Relaxed point defects in Ge8Se7S (P-1)

Each is one defect in a periodic cell, named by the atoms that it adds and removes. Nearby atoms may have rearranged, and its site needn't be the most stable one. Unless it was free, the lattice is the bulk crystal's, which may come from another functional.

One Se vacancy (Ge48S6Se41, charge +2), loosely relaxed in r2SCAN+rVV10:
95
Lattice="-0.8654 -5.8709 10.9001 -1.4196 9.7018 10.9133 -12.9297 -7.7623 0.0018" pbc="T T T"
Ge -10.839 -5.857 1.327
Ge -7.529 -3.943 1.33
Ge -4.32 -2.085 1.326
Ge -0.948 0.016 1.321
Se -10.493 -6.332 3.828
Se -7.212 -4.41 3.832
Se -4.026 -2.508 3.827
Se -0.794 -0.519 3.828
Ge -10.317 -2.935 4.04
Ge -0.574 2.803 4.011
Ge -7.086 -1.028 4.07
Ge -3.901 0.978 4.082
Ge -12.295 -10.678 6.789
Ge -9.067 -8.67 6.842
Ge -11.456 -4.854 6.793
Ge -8.628 -2.704 6.764
Ge -1.664 1.043 6.821
Ge -4.937 -0.449 6.93
Se -8.939 -5.191 7.032
Se -12.126 -7.293 7.051
Se -11.123 -1.473 7.106
Se -2.568 -1.33 7.08
Se -8.015 0.562 7.072
Se -4.762 2.32 7.072
Se -1.518 4.403 7.094
S -9.362 -8.161 9.203
S -13.977 -0.475 9.243
Se -12.606 -10.183 9.277
Se -6.115 -6.368 9.269
Se -11.665 -4.376 9.321
Se -2.856 -4.381 9.281
Se -8.307 -2.409 9.263
S -5.277 -0.433 9.28
Se -10.806 1.476 9.307
Se -1.953 1.457 9.334
Se -7.545 3.438 9.301
Se -4.287 5.283 9.317
Ge -11.755 -7.767 9.545
Ge -8.623 -5.865 9.55
Ge -2.177 -1.932 9.579
Ge -7.664 0.057 9.581
Ge -1.229 3.905 9.626
Ge -10.838 -1.99 9.669
Ge -4.461 1.857 9.658
Ge -5.196 -4.213 10.254
Ge -13.96 -7.835 12.209
Ge -10.716 -5.805 12.21
Ge -13.085 -1.992 12.225
Ge -4.301 -1.99 12.247
Ge -9.842 -0.031 12.239
Ge -7.612 -3.915 12.259
Ge -6.605 1.977 12.253
Ge -3.468 3.84 12.253
Se -10.892 -9.306 12.473
Se -7.662 -7.373 12.467
Se -4.397 -5.481 12.458
Se -13.234 -5.393 12.496
S -9.98 -3.485 12.538
S -1.163 -3.537 12.539
Se -6.794 -1.497 12.497
Se -12.351 0.438 12.508
Se -3.549 0.421 12.49
Se -9.114 2.409 12.509
Se -2.658 6.263 12.494
S -5.852 4.283 12.557
Se -13.674 -8.37 14.704
Se -10.442 -6.375 14.712
Se -7.243 -4.428 14.731
Se -12.772 -2.503 14.713
Se -3.965 -2.524 14.717
Se -9.569 -0.556 14.73
Se -6.339 1.423 14.761
Se -3.109 3.345 14.754
Ge -10.277 -3.004 14.928
Ge -6.139 4.736 14.918
Ge -13.525 -4.926 14.993
Ge -7.083 -1.023 15.003
Ge -12.644 0.931 15.021
Ge -3.849 0.916 15.003
Ge -9.416 2.876 15.01
Ge -2.947 6.746 14.989
Ge -11.366 -4.846 17.714
Ge -8.132 -2.899 17.7
Ge -4.853 -1.02 17.724
Ge -7.141 2.882 17.66
Ge -4.007 4.764 17.654
Ge -14.581 -6.812 17.778
Se -14.453 -3.428 17.963
Se -11.213 -1.423 17.98
Se -7.974 0.508 17.995
Se -4.657 2.304 17.967
Ge -14.187 -3.996 20.475
Ge -10.927 -1.952 20.481
Ge -7.653 -0.007 20.499
Ge -4.299 1.824 20.487

One Se vacancy (Ge48S6Se41), relaxed in r2SCAN+rVV10:
95
Lattice="-0.8654 -5.8709 10.9001 -1.4196 9.7018 10.9133 -12.9297 -7.7623 0.0018" pbc="T T T"
Ge -10.864 -5.848 1.346
Ge -7.527 -3.924 1.338
Ge -4.29 -1.966 1.344
Ge -1.061 0.045 1.356
Se -10.485 -6.337 3.845
Se -7.193 -4.424 3.841
Se -4.017 -2.525 3.844
Se -0.798 -0.536 3.857
Ge -10.307 -2.949 4.095
Ge -7.088 -1.01 4.079
Ge -3.876 0.914 4.13
Ge -0.605 2.832 4.058
Ge -12.297 -10.657 6.821
Ge -5.783 -6.746 6.811
Ge -11.343 -4.805 6.775
Ge -2.614 -4.845 6.801
Ge -1.734 0.963 6.79
Ge -9.07 -8.66 6.854
Se -8.809 -5.268 7.049
Ge -7.673 -2.958 7.002
Ge -5.113 -1.384 7.046
Se -12.125 -7.253 7.053
Se -2.533 -1.477 7.098
Se -11.219 -1.419 7.082
Se -7.997 0.513 7.11
Se -4.766 2.415 7.06
Se -1.517 4.401 7.075
S -9.357 -8.181 9.216
S -14.016 -0.433 9.238
S -5.258 -0.437 9.246
Se -12.573 -10.184 9.314
Se -6.102 -6.152 9.272
Se -11.659 -4.349 9.287
Se -3 -4.304 9.275
Ge -5.504 -3.633 9.336
Se -8.422 -2.406 9.342
Se -1.988 1.438 9.29
Se -10.804 1.5 9.305
Se -7.555 3.449 9.313
Se -4.298 5.352 9.306
Ge -11.744 -7.753 9.545
Ge -8.625 -5.867 9.539
Ge -4.495 1.889 9.55
Ge -10.952 -1.92 9.569
Ge -2.151 -1.933 9.58
Ge -7.623 0.017 9.62
Ge -1.241 3.879 9.568
Ge -13.967 -7.844 12.231
Ge -7.582 -3.949 12.243
Ge -13.089 -1.99 12.223
Ge -4.294 -2.049 12.215
Ge -9.853 -0.038 12.244
Ge -3.466 3.819 12.236
Ge -10.706 -5.81 12.251
Ge -6.591 1.954 12.256
Se -10.893 -9.299 12.499
Se -7.661 -7.353 12.464
Se -13.235 -5.396 12.494
Se -4.438 -5.403 12.531
Se -6.782 -1.522 12.515
Se -12.357 0.444 12.515
Se -3.545 0.398 12.494
Se -9.109 2.4 12.52
S -5.849 4.262 12.548
Se -2.66 6.249 12.494
S -9.975 -3.503 12.567
S -1.182 -3.525 12.585
Se -13.671 -8.356 14.729
Se -12.772 -2.508 14.713
Se -3.968 -2.539 14.729
Se -9.562 -0.569 14.733
Se -3.11 3.329 14.738
Se -10.452 -6.375 14.753
Se -7.239 -4.437 14.756
Se -6.331 1.399 14.762
Ge -10.268 -3.027 14.935
Ge -6.119 4.718 14.922
Ge -13.537 -4.926 14.988
Ge -7.07 -1.043 15.009
Ge -12.649 0.926 15.029
Ge -3.838 0.887 15
Ge -9.402 2.863 15.022
Ge -2.937 6.721 14.999
Ge -11.348 -4.855 17.708
Ge -8.127 -2.928 17.709
Ge -4.884 -1.018 17.702
Ge -14.591 -6.774 17.76
Se -14.469 -3.394 17.968
Se -11.214 -1.41 17.993
Se -7.982 0.541 18.006
Se -4.712 2.404 17.998
Ge -14.188 -3.979 20.466
Ge -10.93 -1.929 20.486
Ge -7.657 0.003 20.492
Ge -4.337 1.899 20.485

One Se vacancy (Ge48S6Se41, charge +1, atomic moments summing to 0.5 μB), relaxed in r2SCAN+rVV10:
95
Lattice="-0.8654 -5.8709 10.9001 -1.4196 9.7018 10.9133 -12.9297 -7.7623 0.0018" pbc="T T T"
Ge -10.92 -6.346 1.277
Ge -1.137 -0.168 1.35
Ge -4.396 -2.108 1.379
Ge -8.34 -3.68 1.92
Se -10.448 -6.286 3.797
Ge -13.4 -5.022 3.926
Ge -10.117 -2.909 3.949
Se -4.01 -2.55 3.862
Se -0.822 -0.551 3.875
Se -7.153 -4.496 3.958
Ge -3.843 0.923 4.077
Ge -11.251 -8.712 4.217
Ge -7.11 -0.92 4.163
Ge -5.813 -6.784 6.835
Ge -11.36 -4.785 6.798
Ge -2.589 -4.834 6.808
Ge -8.148 -2.929 6.79
Ge -1.695 1.006 6.793
Ge -12.272 -10.635 6.874
Ge -9.066 -8.678 6.898
Ge -4.944 -0.907 6.883
Se -12.11 -7.237 7.023
Se -4.749 2.455 7.029
Se -1.506 4.443 7.046
Se -8.887 -5.347 7.097
Se -5.655 -3.356 7.12
Se -11.25 -1.393 7.082
Se -2.436 -1.414 7.115
Se -7.983 0.508 7.053
S -14.037 -0.383 9.244
S -5.236 -0.406 9.247
S -9.377 -8.199 9.274
Se -6.117 -6.327 9.332
Se -2.867 -4.361 9.309
Se -11.668 -4.324 9.304
Se -8.432 -2.396 9.298
Se -10.779 1.496 9.314
Se -1.975 1.499 9.294
Se -7.527 3.421 9.294
Se -4.309 5.364 9.296
Se -12.528 -10.154 9.369
Ge -11.742 -7.717 9.517
Ge -4.513 1.91 9.534
Ge -1.24 3.943 9.542
Ge -8.634 -5.896 9.596
Ge -5.378 -3.884 9.608
Ge -10.92 -1.88 9.578
Ge -2.117 -1.933 9.601
Ge -7.618 0.021 9.558
Ge -13.951 -7.72 12.025
Ge -10.72 -5.761 12.243
Ge -7.595 -3.933 12.222
Ge -4.255 -2.009 12.182
Ge -13.145 -1.938 12.196
Ge -9.822 0.028 12.215
Ge -6.548 1.946 12.243
Ge -3.486 3.817 12.233
Se -4.492 -5.519 12.498
Se -13.242 -5.299 12.493
S -1.124 -3.77 12.476
Se -6.757 -1.519 12.487
Se -3.502 0.425 12.5
Se -9.045 2.436 12.538
Se -2.697 6.259 12.491
Se -7.788 -7.466 12.576
S -9.979 -3.48 12.556
Se -12.351 0.575 12.552
S -5.858 4.263 12.557
Se -13.444 -8.493 14.473
Se -3.853 -2.559 14.649
Se -7.214 -4.397 14.723
Se -12.782 -2.435 14.693
Se -9.544 -0.549 14.706
Se -6.282 1.384 14.748
Se -3.116 3.369 14.746
Se -10.482 -6.322 14.771
Ge -10.278 -2.978 14.928
Ge -6.056 4.683 14.932
Ge -13.543 -4.868 15.001
Ge -7.049 -1.044 14.988
Ge -3.788 0.908 15.022
Ge -2.932 6.694 15.019
Ge -9.382 2.804 15.053
Ge -11.343 -4.849 17.71
Ge -8.116 -2.921 17.685
Ge -4.877 -0.978 17.698
Ge -14.604 -6.738 17.766
Se -14.429 -3.374 17.981
Se -11.199 -1.424 17.999
Se -7.989 0.495 18.006
Se -4.725 2.425 17.973
Ge -14.159 -3.961 20.44
Ge -10.892 -1.927 20.495
Ge -7.67 -0.009 20.495
Ge -4.365 1.922 20.465

One Se vacancy (Ge48S6Se41, charge -2), loosely relaxed in r2SCAN+rVV10:
95
Lattice="-0.8654 -5.8709 10.9001 -1.4196 9.7018 10.9133 -12.9297 -7.7623 0.0018" pbc="T T T"
Ge -4.413 -2.018 1.317
Ge -1.158 0.241 1.251
Ge -7.663 -4.101 1.368
Se -10.393 -6.126 3.54
Se -7.095 -4.527 3.816
Se -4.011 -2.543 3.802
Se -0.799 -0.454 3.752
Ge -11.202 -8.548 3.934
Ge -0.691 2.8 3.963
Ge -10.317 -3.067 4.102
Ge -7.152 -1.077 4.061
Ge -3.956 0.893 4.107
Ge -11.347 -4.757 6.684
Ge -12.285 -10.633 6.825
Ge -5.816 -6.813 6.81
Ge -2.585 -4.87 6.784
Ge -8.18 -2.868 6.753
Ge -4.95 -0.935 6.84
Ge -1.673 0.986 6.751
Ge -9.075 -8.672 6.866
Se -12.098 -7.258 6.95
Se -8.891 -5.309 7.014
Se -5.661 -3.376 7.067
Se -2.444 -1.438 7.064
Se -7.987 0.501 7.087
Se -4.764 2.436 7.087
Se -1.531 4.41 7.129
Se -11.248 -1.412 7.156
S -9.412 -8.165 9.234
S -5.228 -0.459 9.22
Se -12.559 -10.163 9.315
Se -6.142 -6.305 9.296
Se -11.644 -4.364 9.306
Se -2.879 -4.362 9.295
Se -8.433 -2.435 9.306
S -14.047 -0.377 9.255
Se -1.939 1.418 9.273
Se -10.797 1.491 9.315
Se -7.552 3.411 9.332
Se -4.309 5.356 9.358
Ge -11.794 -7.699 9.451
Ge -8.672 -5.858 9.538
Ge -5.397 -3.867 9.566
Ge -2.121 -1.929 9.574
Ge -7.605 -0.02 9.586
Ge -4.465 1.826 9.58
Ge -1.212 3.857 9.618
Ge -10.918 -1.948 9.654
Ge -7.627 -3.959 12.247
Ge -13.072 -2.014 12.244
Ge -9.827 -0.09 12.241
Ge -10.715 -5.843 12.254
Ge -4.141 -2.188 12.284
Ge -6.555 1.891 12.262
Ge -3.421 3.773 12.257
Ge -13.802 -8.01 12.37
Se -12.347 0.435 12.434
Se -7.766 -7.473 12.484
Se -13.218 -5.459 12.517
Se -4.572 -5.43 12.501
S -1.525 -3.342 12.52
Se -6.802 -1.572 12.49
Se -3.423 0.268 12.475
Se -9.054 2.341 12.525
Se -2.647 6.22 12.491
S -10.019 -3.529 12.59
S -5.788 4.196 12.589
Ge -11.108 -10.025 12.67
Se -10.492 -6.465 14.724
Se -12.782 -2.51 14.736
Se -9.593 -0.593 14.732
Se -6.294 1.322 14.749
Se -3.059 3.235 14.746
Se -7.313 -4.494 14.753
Se -4.091 -2.537 14.816
Se -13.71 -8.363 14.853
Ge -13.488 -4.975 14.994
Ge -10.297 -3.037 14.962
Ge -7.083 -1.109 14.954
Ge -3.779 0.776 14.954
Ge -9.433 2.853 15.024
Ge -6.044 4.664 14.955
Ge -2.92 6.8 14.962
Ge -11.352 -4.871 17.731
Ge -8.121 -2.932 17.724
Ge -14.601 -6.773 17.791
Ge -4.889 -0.991 17.762
Se -14.436 -3.39 17.963
Se -11.21 -1.41 18.031
Se -8.01 0.489 18.035
Se -4.734 2.4 17.996
Ge -14.185 -3.929 20.473
Ge -4.365 1.914 20.501
Ge -10.909 -1.934 20.553
Ge -7.7 -0.031 20.581

One Se vacancy (Ge48S6Se41, charge -1, atomic moments summing to 0.6 μB), loosely relaxed in r2SCAN+rVV10:
95
Lattice="-0.8654 -5.8709 10.9001 -1.4196 9.7018 10.9133 -12.9297 -7.7623 0.0018" pbc="T T T"
Ge -1.119 0.248 1.247
Ge -7.599 -4.173 1.32
Ge -4.394 -2.014 1.304
Ge -10.129 -4.152 2.004
Se -10.384 -6.16 3.628
Se -0.785 -0.457 3.75
Se -7.125 -4.513 3.804
Se -4.009 -2.526 3.794
Ge -11.203 -8.598 3.921
Ge -0.678 2.789 3.95
Ge -7.159 -1.102 4.05
Ge -3.94 0.88 4.09
Ge -10.431 -2.943 4.244
Ge -11.359 -4.805 6.748
Ge -5.817 -6.81 6.805
Ge -2.583 -4.865 6.774
Ge -8.175 -2.887 6.794
Ge -4.934 -0.935 6.845
Ge -1.675 0.976 6.768
Ge -12.294 -10.637 6.858
Ge -9.072 -8.679 6.858
Se -12.095 -7.272 6.982
Se -8.889 -5.331 7.039
Se -5.665 -3.377 7.063
Se -2.431 -1.447 7.088
Se -7.987 0.477 7.074
Se -4.755 2.426 7.072
Se -1.539 4.413 7.126
Se -11.263 -1.402 7.156
S -9.397 -8.195 9.231
S -5.224 -0.464 9.22
Se -6.128 -6.327 9.297
Se -11.659 -4.366 9.316
Se -2.882 -4.366 9.288
Se -8.437 -2.434 9.313
S -14.054 -0.383 9.259
Se -1.948 1.423 9.281
Se -10.792 1.491 9.302
Se -7.55 3.403 9.302
Se -4.316 5.356 9.338
Se -12.535 -10.179 9.36
Ge -11.776 -7.72 9.482
Ge -8.65 -5.896 9.555
Ge -5.395 -3.879 9.564
Ge -10.924 -1.942 9.649
Ge -2.113 -1.943 9.603
Ge -7.6 -0.017 9.577
Ge -4.474 1.828 9.569
Ge -1.233 3.865 9.613
Ge -10.752 -5.825 12.226
Ge -7.624 -3.979 12.235
Ge -13.077 -2.007 12.231
Ge -9.826 -0.083 12.219
Ge -6.564 1.913 12.249
Ge -3.434 3.792 12.248
Ge -4.168 -2.168 12.275
Ge -13.855 -7.95 12.367
Se -12.341 0.447 12.416
Se -7.775 -7.507 12.47
Se -13.25 -5.419 12.517
Se -4.55 -5.424 12.487
S -1.424 -3.347 12.512
Se -6.781 -1.587 12.474
Se -3.449 0.293 12.484
Se -9.065 2.351 12.533
Se -2.651 6.234 12.476
S -10.019 -3.53 12.577
S -5.807 4.22 12.578
Se -10.506 -6.436 14.713
Se -7.305 -4.523 14.734
Se -12.782 -2.488 14.726
Se -9.577 -0.594 14.706
Se -6.302 1.326 14.732
Se -3.087 3.273 14.744
Se -4.069 -2.547 14.795
Se -13.761 -8.332 14.859
Ge -7.072 -1.112 14.94
Ge -6.06 4.699 14.944
Ge -2.913 6.797 14.949
Ge -13.515 -4.935 15.005
Ge -10.295 -3.029 14.955
Ge -3.805 0.816 14.978
Ge -9.408 2.838 15.041
Ge -11.349 -4.871 17.721
Ge -8.111 -2.958 17.698
Ge -4.896 -0.997 17.743
Ge -14.622 -6.765 17.8
Se -14.437 -3.39 17.96
Se -11.208 -1.425 17.998
Se -8.003 0.483 18.005
Se -4.733 2.403 17.982
Ge -14.188 -3.941 20.468
Ge -10.905 -1.941 20.495
Ge -7.692 -0.036 20.521
Ge -4.377 1.917 20.49

One Se vacancy (Ge48S6Se41, charge +2), relaxed in HSE06:
95
Lattice="-0.8654 -5.8709 10.9001 -1.4196 9.7018 10.9133 -12.9297 -7.7623 0.0018" pbc="T T T"
Ge -10.842 -5.853 1.331
Ge -7.539 -3.936 1.333
Ge -4.338 -2.084 1.305
Ge -0.94 0.026 1.316
Se -10.501 -6.334 3.825
Se -7.219 -4.41 3.823
Se -4.032 -2.496 3.797
Se -0.815 -0.516 3.815
Ge -10.333 -2.936 4.042
Ge -0.582 2.808 4.015
Ge -11.244 -8.764 4.1
Ge -7.098 -1.021 4.068
Ge -3.91 0.99 4.067
Ge -12.277 -10.679 6.791
Ge -9.061 -8.674 6.842
Ge -11.453 -4.851 6.789
Ge -8.64 -2.712 6.775
Ge -1.651 1.047 6.821
Ge -4.913 -0.428 6.936
Se -8.942 -5.19 7.044
Se -12.116 -7.288 7.053
Se -11.129 -1.475 7.11
Se -2.557 -1.318 7.092
Se -8.004 0.551 7.079
Se -4.745 2.328 7.08
Se -1.504 4.392 7.107
S -9.365 -8.159 9.194
S -13.974 -0.473 9.228
Se -12.595 -10.182 9.275
Se -6.115 -6.38 9.284
Se -11.659 -4.385 9.314
Se -2.843 -4.383 9.295
Se -8.313 -2.418 9.26
S -5.265 -0.43 9.275
Se -10.798 1.469 9.302
Se -1.953 1.45 9.329
Se -7.54 3.43 9.293
Se -4.286 5.279 9.308
Ge -11.753 -7.768 9.543
Ge -8.622 -5.871 9.549
Ge -2.162 -1.933 9.578
Ge -7.653 0.042 9.577
Ge -4.456 1.857 9.647
Ge -1.223 3.889 9.633
Ge -10.836 -1.999 9.651
Ge -5.189 -4.22 10.27
Ge -13.965 -7.822 12.206
Ge -10.724 -5.801 12.217
Ge -13.09 -1.987 12.233
Ge -9.852 -0.019 12.237
Ge -7.621 -3.908 12.271
Ge -4.308 -1.979 12.262
Ge -6.609 1.986 12.262
Ge -3.472 3.844 12.26
Se -10.899 -9.305 12.481
Se -7.672 -7.369 12.47
Se -4.391 -5.487 12.459
Se -13.24 -5.387 12.497
S -9.983 -3.488 12.545
Se -6.799 -1.495 12.502
Se -12.358 0.443 12.511
Se -3.55 0.428 12.49
Se -9.117 2.414 12.515
Se -2.659 6.261 12.498
S -1.161 -3.534 12.552
S -5.853 4.283 12.556
Se -13.682 -8.37 14.696
Se -10.453 -6.379 14.712
Se -7.251 -4.425 14.735
Se -12.778 -2.502 14.712
Se -3.969 -2.517 14.722
Se -9.579 -0.555 14.721
Se -6.345 1.422 14.757
Se -3.114 3.341 14.751
Ge -10.285 -3.001 14.924
Ge -6.146 4.747 14.905
Ge -13.533 -4.92 14.99
Ge -7.095 -1.017 15.001
Ge -3.859 0.919 14.999
Ge -9.425 2.881 15.011
Ge -2.964 6.752 14.983
Ge -11.351 -4.861 17.715
Ge -8.116 -2.917 17.702
Ge -4.833 -1.023 17.723
Ge -7.135 2.867 17.682
Ge -3.988 4.759 17.675
Ge -14.578 -6.822 17.773
Se -14.437 -3.423 17.962
Se -11.201 -1.424 17.988
Se -7.973 0.499 17.993
Se -4.653 2.31 17.966
Ge -14.176 -4.001 20.459
Ge -10.918 -1.967 20.481
Ge -7.65 -0.018 20.483
Ge -4.293 1.814 20.471

One Se vacancy (Ge48S6Se41, charge +1, atomic moments summing to 0.5 μB), relaxed in HSE06:
95
Lattice="-0.8654 -5.8709 10.9001 -1.4196 9.7018 10.9133 -12.9297 -7.7623 0.0018" pbc="T T T"
Ge -10.846 -5.83 1.341
Ge -7.553 -3.917 1.324
Ge -4.336 -2.053 1.297
Ge -0.959 0.043 1.32
Se -10.494 -6.326 3.835
Se -7.21 -4.405 3.815
Se -4.031 -2.497 3.79
Se -0.821 -0.52 3.821
Ge -0.588 2.825 4.045
Ge -11.249 -8.756 4.11
Ge -10.313 -2.932 4.084
Ge -7.102 -0.992 4.063
Ge -3.934 1.012 4.158
Ge -12.3 -10.653 6.803
Ge -9.072 -8.65 6.837
Ge -11.324 -4.806 6.78
Ge -1.748 0.935 6.801
Ge -7.98 -2.752 6.893
Se -12.137 -7.247 7.021
Se -8.776 -5.2 7.047
Ge -5.194 -1.085 6.975
Se -4.759 2.404 7.032
Se -2.625 -1.483 7.084
Se -11.187 -1.441 7.082
Se -7.987 0.516 7.099
Se -1.5 4.377 7.081
S -9.382 -8.144 9.184
S -14.002 -0.445 9.221
S -5.292 -0.433 9.247
Se -12.601 -10.155 9.281
Se -6.091 -6.405 9.32
Se -11.633 -4.37 9.289
Se -2.817 -4.418 9.343
Se -8.371 -2.386 9.326
Se -1.989 1.414 9.289
Se -10.795 1.485 9.284
Se -7.552 3.436 9.289
Se -4.29 5.313 9.301
Ge -11.77 -7.733 9.504
Ge -8.6 -5.866 9.529
Ge -4.497 1.871 9.53
Ge -10.902 -1.942 9.579
Ge -2.179 -1.946 9.557
Ge -7.644 0.047 9.614
Ge -1.219 3.85 9.572
Ge -5.175 -4.228 10.275
Ge -13.963 -7.83 12.217
Ge -10.715 -5.798 12.225
Ge -13.093 -1.975 12.215
Ge -9.858 -0.008 12.233
Ge -3.47 3.841 12.238
Ge -7.617 -3.89 12.271
Ge -4.309 -1.978 12.272
Ge -6.608 1.986 12.26
Se -10.906 -9.284 12.494
Se -7.674 -7.351 12.472
Se -4.401 -5.465 12.49
Se -13.235 -5.392 12.492
Se -6.795 -1.48 12.52
Se -3.547 0.423 12.496
Se -12.361 0.456 12.515
Se -9.119 2.423 12.515
Se -2.662 6.262 12.497
S -9.98 -3.484 12.555
S -1.165 -3.523 12.58
S -5.852 4.283 12.55
Se -13.675 -8.361 14.711
Se -10.456 -6.362 14.721
Se -7.271 -4.4 14.744
Se -12.782 -2.497 14.697
Se -3.973 -2.499 14.74
Se -9.582 -0.544 14.72
Se -3.112 3.346 14.735
Se -6.342 1.429 14.76
Ge -10.287 -2.994 14.932
Ge -6.141 4.748 14.901
Ge -13.539 -4.912 14.984
Ge -7.099 -0.998 15.018
Ge -3.85 0.919 15.009
Ge -9.416 2.886 15.015
Ge -2.961 6.744 14.987
Ge -11.347 -4.878 17.698
Ge -8.12 -2.924 17.699
Ge -4.858 -1.024 17.704
Ge -7.152 2.894 17.711
Ge -4.009 4.791 17.714
Ge -14.565 -6.81 17.757
Se -14.451 -3.4 17.961
Se -11.218 -1.396 17.982
Se -7.984 0.515 17.989
Se -4.672 2.344 17.962
Ge -14.177 -3.997 20.455
Ge -10.928 -1.948 20.464
Ge -7.647 -0.012 20.476
Ge -4.319 1.854 20.45

One Se vacancy (Ge48S6Se41), relaxed in HSE06:
95
Lattice="-0.8654 -5.8709 10.9001 -1.4196 9.7018 10.9133 -12.9297 -7.7623 0.0018" pbc="T T T"
Ge -7.537 -3.918 1.341
Ge -4.297 -1.952 1.337
Ge -10.862 -5.84 1.351
Ge -1.07 0.058 1.364
Se -10.493 -6.344 3.841
Se -7.197 -4.425 3.835
Se -4.023 -2.529 3.827
Se -0.799 -0.544 3.849
Ge -10.321 -2.949 4.091
Ge -7.096 -1.003 4.075
Ge -3.879 0.919 4.128
Ge -0.612 2.831 4.057
Ge -12.286 -10.654 6.824
Ge -5.786 -6.767 6.817
Ge -11.331 -4.804 6.778
Ge -2.587 -4.846 6.806
Ge -1.729 0.951 6.799
Ge -9.062 -8.657 6.858
Ge -7.655 -2.975 7.01
Se -12.121 -7.242 7.053
Se -8.797 -5.27 7.052
Se -2.529 -1.489 7.096
Se -11.233 -1.409 7.083
Ge -5.098 -1.394 7.058
Se -7.984 0.518 7.11
Se -4.757 2.441 7.071
Se -1.516 4.399 7.083
S -9.363 -8.183 9.212
S -14.013 -0.429 9.228
S -5.268 -0.444 9.246
Se -12.566 -10.188 9.314
Se -6.099 -6.14 9.263
Se -11.654 -4.357 9.286
Se -3.004 -4.304 9.265
Se -8.406 -2.409 9.341
Se -1.984 1.439 9.292
Se -10.81 1.493 9.303
Se -7.542 3.447 9.309
Se -4.299 5.341 9.302
Ge -5.5 -3.633 9.356
Ge -11.745 -7.76 9.539
Ge -8.621 -5.877 9.534
Ge -4.491 1.872 9.542
Ge -10.937 -1.929 9.556
Ge -2.143 -1.938 9.572
Ge -7.625 0.011 9.612
Ge -1.233 3.872 9.57
Ge -13.974 -7.832 12.232
Ge -7.587 -3.943 12.247
Ge -13.093 -1.983 12.232
Ge -4.299 -2.041 12.223
Ge -9.858 -0.029 12.245
Ge -3.466 3.826 12.244
Ge -10.711 -5.801 12.256
Ge -6.597 1.961 12.266
Se -10.901 -9.292 12.5
Se -7.666 -7.351 12.469
Se -13.237 -5.393 12.497
Se -4.446 -5.395 12.533
Se -6.786 -1.52 12.514
Se -3.55 0.402 12.499
Se -12.362 0.451 12.522
Se -9.114 2.403 12.521
Se -2.663 6.254 12.5
S -9.975 -3.501 12.572
S -1.176 -3.523 12.594
S -5.847 4.261 12.552
Se -13.679 -8.36 14.724
Se -10.462 -6.381 14.745
Se -7.237 -4.436 14.748
Se -12.777 -2.509 14.713
Se -3.973 -2.538 14.726
Se -9.57 -0.574 14.727
Se -3.118 3.323 14.737
Se -6.334 1.395 14.759
Ge -10.276 -3.026 14.932
Ge -6.125 4.717 14.916
Ge -13.545 -4.922 14.986
Ge -7.081 -1.042 15.003
Ge -12.652 0.925 15.033
Ge -3.845 0.889 15
Ge -9.411 2.866 15.017
Ge -2.948 6.72 15
Ge -11.333 -4.859 17.715
Ge -8.121 -2.93 17.71
Ge -4.873 -1.003 17.7
Ge -14.598 -6.777 17.758
Se -14.446 -3.391 17.969
Se -11.207 -1.405 18.002
Se -7.984 0.527 17.999
Se -4.713 2.42 17.996
Ge -14.189 -3.981 20.46
Ge -10.919 -1.945 20.483
Ge -7.655 0.003 20.482
Ge -4.333 1.888 20.472

One interstitial H atom (Ge48HS6Se42, charge +1), loosely relaxed in r2SCAN+rVV10:
97
Lattice="-0.8652 -5.871 10.9001 -1.4199 9.7023 10.9133 -12.9296 -7.7622 0.0018" pbc="T T T"
Ge -10.853 -5.839 1.341
Ge -7.537 -3.933 1.32
Ge -4.346 -1.891 1.274
Ge -1.022 0.059 1.339
Se -10.492 -6.336 3.842
Se -7.223 -4.432 3.819
Se -3.969 -2.542 3.846
Se -0.772 -0.522 3.837
Ge -10.308 -2.956 4.102
Ge -7.113 -0.987 4.085
Ge -3.881 0.93 4.078
Ge -0.551 2.811 4.064
Ge -4.705 -1.291 6.084
Ge -12.26 -10.669 6.816
Ge -5.785 -6.79 6.808
Ge -2.546 -4.864 6.808
Ge -11.375 -4.819 6.817
Ge -8.129 -2.886 6.81
Ge -1.672 0.988 6.806
Ge -9.058 -8.685 6.882
Se -5.648 -3.479 7.016
Se -2.332 -1.482 7.002
Se -12.106 -7.252 7.08
Se -8.881 -5.315 7.066
Se -11.238 -1.408 7.097
Se -7.975 0.537 7.057
Se -4.772 2.46 7.06
Se -1.516 4.418 7.107
S -5.334 -0.255 9.16
Se -12.57 -10.182 9.325
S -9.356 -8.193 9.25
Se -6.091 -6.305 9.316
Se -11.653 -4.351 9.326
Se -2.834 -4.391 9.315
Se -8.416 -2.392 9.314
S -14.026 -0.416 9.26
Se -10.775 1.478 9.31
Se -1.992 1.458 9.306
Se -7.537 3.435 9.349
Se -4.298 5.367 9.33
Ge -5.324 -3.865 9.535
Ge -2.143 -1.942 9.529
Ge -7.769 0.077 9.542
Ge -4.48 2.046 9.545
Ge -11.74 -7.76 9.576
Ge -8.629 -5.887 9.563
Ge -10.921 -1.918 9.59
Ge -1.224 3.889 9.6
H -5.122 -0.611 10.432
Ge -13.951 -7.846 12.241
Ge -10.709 -5.798 12.248
Ge -7.599 -3.93 12.236
Ge -13.084 -1.994 12.231
Ge -9.842 -0.042 12.24
Ge -6.593 1.996 12.268
Ge -3.471 3.84 12.271
Ge -4.228 -2.078 12.353
Se -10.894 -9.293 12.496
Se -7.687 -7.342 12.486
Se -13.232 -5.402 12.51
Se -4.43 -5.367 12.488
Se -6.741 -1.529 12.516
Se -12.342 0.436 12.51
Se -3.525 0.384 12.536
Se -9.113 2.4 12.523
Se -2.663 6.264 12.513
S -9.974 -3.492 12.57
S -1.175 -3.511 12.579
S -5.851 4.299 12.603
Se -13.663 -8.367 14.735
Se -7.237 -4.434 14.74
Se -12.756 -2.513 14.725
Se -9.55 -0.57 14.731
Se -10.45 -6.376 14.764
Se -3.942 -2.541 14.821
Se -6.33 1.399 14.759
Se -3.093 3.335 14.755
Ge -10.262 -3.019 14.942
Ge -13.524 -4.929 15.008
Ge -7.067 -1.034 15.012
Ge -12.627 0.929 15.022
Ge -3.835 0.91 15.038
Ge -9.422 2.858 15.024
Ge -6.172 4.679 14.977
Ge -2.841 6.729 15.018
Ge -11.349 -4.856 17.705
Ge -8.134 -2.881 17.734
Ge -4.87 -0.973 17.725
Ge -14.599 -6.769 17.782
Se -14.407 -3.407 17.972
Se -11.191 -1.431 18.018
Se -7.979 0.499 18.018
Se -4.708 2.408 17.973
Ge -14.162 -3.985 20.472
Ge -10.918 -1.953 20.509
Ge -7.659 0 20.502
Ge -4.334 1.916 20.464
